Relaxed structures: CaIn2O4

In CaIn2O4, every In atom was replaced by Al or Ga. Each began in the structure of CaIn2O4, and the atoms and the lattice relaxed within its symmetry.

CaIn2O4 (Cmcm), relaxed in r2SCAN+D3(BJ)-ATM (our DFT code):
{"group": "Cmcm", "cell": {"a": 3.194, "b": 10.549, "c": 10.432}, "sites": [["Ca", "4c", 0, 0.1119, 0.75], ["In", "8f", 0, 0.366, 0.5725], ["O", "4a", 0, 0, 0], ["O", "4c", 0, 0.457, 0.75], ["O", "8f", 0, 0.2728, 0.1127]]}

CaIn2O4 (Cmcm), relaxed in LDA (CP2K):
{"group": "Cmcm", "cell": {"a": 3.183, "b": 10.508, "c": 10.345}, "sites": [["Ca", "4c", 0, 0.1126, 0.75], ["In", "8f", 0, 0.366, 0.5728], ["O", "4a", 0, 0, 0], ["O", "4c", 0, 0.4593, 0.75], ["O", "8f", 0, 0.2736, 0.1136]]}

CaAl2O4 (Cmcm), relaxed in PBEsol (our DFT code):
{"group": "Cmcm", "cell": {"a": 2.909, "b": 9.5, "c": 9.608}, "sites": [["Al", "8f", 0, 0.3611, 0.5711], ["Ca", "4c", 0, 0.1085, 0.75], ["O", "4a", 0, 0, 0], ["O", "4c", 0, 0.4292, 0.75], ["O", "8f", 0, 0.2674, 0.1033]]}

CaGa2O4 (Cmcm), relaxed in PBEsol (our DFT code):
{"group": "Cmcm", "cell": {"a": 3.02, "b": 9.83, "c": 9.761}, "sites": [["Ca", "4c", 0, 0.1077, 0.75], ["Ga", "8f", 0, 0.362, 0.5711], ["O", "4a", 0, 0, 0], ["O", "4c", 0, 0.4376, 0.75], ["O", "8f", 0, 0.2707, 0.107]]}

CaGa2O4 (Cmcm), relaxed in r2SCAN+D3(BJ)-ATM (our DFT code):
{"group": "Cmcm", "cell": {"a": 3.01, "b": 9.801, "c": 9.761}, "sites": [["Ca", "4c", 0, 0.108, 0.75], ["Ga", "8f", 0, 0.362, 0.5711], ["O", "4a", 0, 0, 0], ["O", "4c", 0, 0.4361, 0.75], ["O", "8f", 0, 0.2701, 0.1063]]}

CaGa2O4 (Cmcm), relaxed in LDA (CP2K):
{"group": "Cmcm", "cell": {"a": 3.004, "b": 9.765, "c": 9.707}, "sites": [["Ca", "4c", 0, 0.1087, 0.75], ["Ga", "8f", 0, 0.3624, 0.5712], ["O", "4a", 0, 0, 0], ["O", "4c", 0, 0.4383, 0.75], ["O", "8f", 0, 0.2707, 0.107]]}

CaGa2O4 (Cmcm), held on the lattice of CaIn2O4, relaxed in r2SCAN (our DFT code):
{"group": "Cmcm", "cell": {"a": 3.202, "b": 10.572, "c": 10.459}, "sites": [["Ca", "4c", 0, 0.0931, 0.75], ["Ga", "8f", 0, 0.355, 0.5723], ["O", "4a", 0, 0, 0], ["O", "4c", 0, 0.4305, 0.75], ["O", "8f", 0, 0.2675, 0.1005]]}

CaGa2O4 (Cmcm), held on the lattice of CaIn2O4, relaxed in PBEsol (our DFT code):
{"group": "Cmcm", "cell": {"a": 3.2, "b": 10.567, "c": 10.418}, "sites": [["Ca", "4c", 0, 0.0933, 0.75], ["Ga", "8f", 0, 0.3555, 0.572], ["O", "4a", 0, 0, 0], ["O", "4c", 0, 0.4326, 0.75], ["O", "8f", 0, 0.2683, 0.1014]]}
